Relaxed structures: Fm-3m NaI(100) on I-42d ZnSnSb2(100)

4 cells of NaI(100) on 1 of ZnSnSb2(100), with [001] along [010]; the film is strained by −1.1% and −1.5% in the plane and +0.8% along its normal. The learned potential PET-MAD placed the film on the substrate, for up to three pairs of terminations. DFT then relaxed up to 6 Å on each side of the interface, with the rest of the substrate held and the rest of the film rigid, and the same atoms of each slab alone.

The interface (24 I, 24 Na, 28 Sb, 14 Sn and 14 Zn atoms), relaxed in r2SCAN+rVV10:
104
Lattice="6.2872 0 0 0 12.6159 0 0 0 56" pbc="T T F"
Sb 1.197 2.341 7.511
Sb 5.503 4.49 7.552
Sn 3.279 3.416 9.186
Zn 0.417 0.639 9.343
Sn 0.525 6.521 9.256
Zn 2.335 8.564 9.636
Sb 1.504 11.023 10.426
Sb 4.619 7.722 10.679
Sb 4.748 1.572 10.76
Sb 1.657 4.729 11.096
Zn 6.251 3.111 12.298
Sn 6.218 9.465 12.254
Sn 3.087 12.535 12.296
Zn 3.195 6.328 12.383
Sb 4.715 4.731 13.714
Sb 1.404 1.577 13.883
Sb 1.74 7.885 13.883
Sb 4.715 11.039 14.051
Zn 0 0 15.454
Sn 3.144 3.154 15.454
Sn 0 6.308 15.454
Zn 3.144 9.462 15.454
Sb 1.572 11.039 16.858
Sb 4.884 1.577 17.026
Sb 4.547 7.885 17.026
Sb 1.572 4.731 17.195
Sn 3.144 0 18.598
Zn 0 3.154 18.598
Zn 3.144 6.308 18.598
Sn 0 9.462 18.598
Sb 4.715 4.731 20.002
Sb 1.404 1.577 20.17
Sb 1.74 7.885 20.17
Sb 4.715 11.039 20.338
Zn 0 0 21.742
Sn 3.144 3.154 21.742
Sn 0 6.308 21.742
Zn 3.144 9.462 21.742
Sb 1.572 11.039 23.145
Sb 4.884 1.577 23.313
Sb 4.547 7.885 23.313
Sb 1.572 4.731 23.482
Zn 3.068 6.35 24.806
Zn 0.022 3.124 24.896
Sn 0.071 9.465 24.931
Sn 3.215 12.514 24.892
Sb 4.641 4.777 26.09
Sb 1.541 1.554 26.397
Sb 1.66 7.732 26.532
Sb 4.771 10.983 26.782
Zn 3.899 8.575 27.625
Zn 5.889 0.568 27.777
Sn 2.991 3.419 27.938
Sn 5.757 6.559 27.965
Sb 5.082 2.303 29.531
Sb 0.754 4.459 29.541
I 1.469 8.193 32.179
I 4.627 11.327 32.205
I 1.527 1.83 32.478
I 4.56 5.105 32.48
Na 4.615 8.215 32.477
Na 1.481 11.322 32.474
Na 4.637 1.883 32.618
Na 1.45 5.042 32.604
Na 1.47 8.19 35.527
Na 4.617 11.351 35.531
Na 1.482 1.875 35.638
Na 4.601 5.054 35.643
I 4.613 8.217 35.637
I 1.473 11.326 35.633
I 4.625 1.88 35.708
I 1.457 5.049 35.702
I 1.471 1.887 38.863
Na 4.615 1.887 38.863
Na 1.471 5.041 38.863
I 4.615 5.041 38.863
I 1.471 8.195 38.863
Na 4.615 8.195 38.863
Na 1.471 11.349 38.863
I 4.615 11.349 38.863
Na 1.471 1.887 42.079
I 4.615 1.887 42.079
I 1.471 5.041 42.079
Na 4.615 5.041 42.079
Na 1.471 8.195 42.079
I 4.615 8.195 42.079
I 1.471 11.349 42.079
Na 4.615 11.349 42.079
I 1.477 1.89 45.251
Na 4.626 1.894 45.319
Na 1.483 5.048 45.319
I 4.62 5.044 45.251
I 1.477 8.198 45.251
Na 4.626 8.202 45.319
Na 1.483 11.356 45.319
I 4.62 11.352 45.251
Na 1.48 1.893 48.361
Na 4.624 5.047 48.361
Na 1.48 8.201 48.361
Na 4.624 11.355 48.361
I 4.624 1.892 48.549
I 1.48 5.046 48.549
I 4.624 8.2 48.549
I 1.48 11.354 48.549

The strained slab of Fm-3m NaI(100) alone (24 I and 24 Na atoms), relaxed in r2SCAN+rVV10:
48
Lattice="6.2872 0 0 0 12.6159 0 0 0 30.24" pbc="T T F"
I 1.476 1.899 7.049
I 4.615 5.048 7.044
I 4.62 11.357 7.05
I 1.478 8.202 7.059
Na 4.619 1.895 7.235
Na 1.468 5.053 7.232
Na 4.624 8.191 7.236
Na 1.479 11.359 7.236
Na 1.466 1.895 10.263
I 4.613 1.894 10.344
I 1.471 5.046 10.34
Na 4.616 5.047 10.259
Na 1.478 8.2 10.269
I 4.62 8.2 10.34
I 1.472 11.361 10.339
Na 4.615 11.352 10.255
I 1.468 1.889 13.51
Na 4.611 1.889 13.51
Na 1.468 5.043 13.51
I 4.611 5.043 13.51
I 1.468 8.197 13.51
Na 4.611 8.197 13.51
Na 1.468 11.351 13.51
I 4.611 11.351 13.51
Na 1.468 1.889 16.726
I 4.611 1.889 16.726
I 1.468 5.043 16.726
Na 4.611 5.043 16.726
Na 1.468 8.197 16.726
I 4.611 8.197 16.726
I 1.468 11.351 16.726
Na 4.611 11.351 16.726
I 1.473 1.892 19.898
I 4.617 5.046 19.898
I 1.473 8.2 19.898
I 4.617 11.354 19.898
Na 4.623 1.896 19.967
Na 1.479 5.05 19.967
Na 4.623 8.204 19.967
Na 1.479 11.358 19.967
Na 1.477 1.895 23.009
Na 4.621 5.049 23.009
Na 1.477 8.203 23.009
Na 4.621 11.357 23.009
I 4.621 1.894 23.196
I 1.477 5.048 23.196
I 4.621 8.201 23.196
I 1.477 11.355 23.196
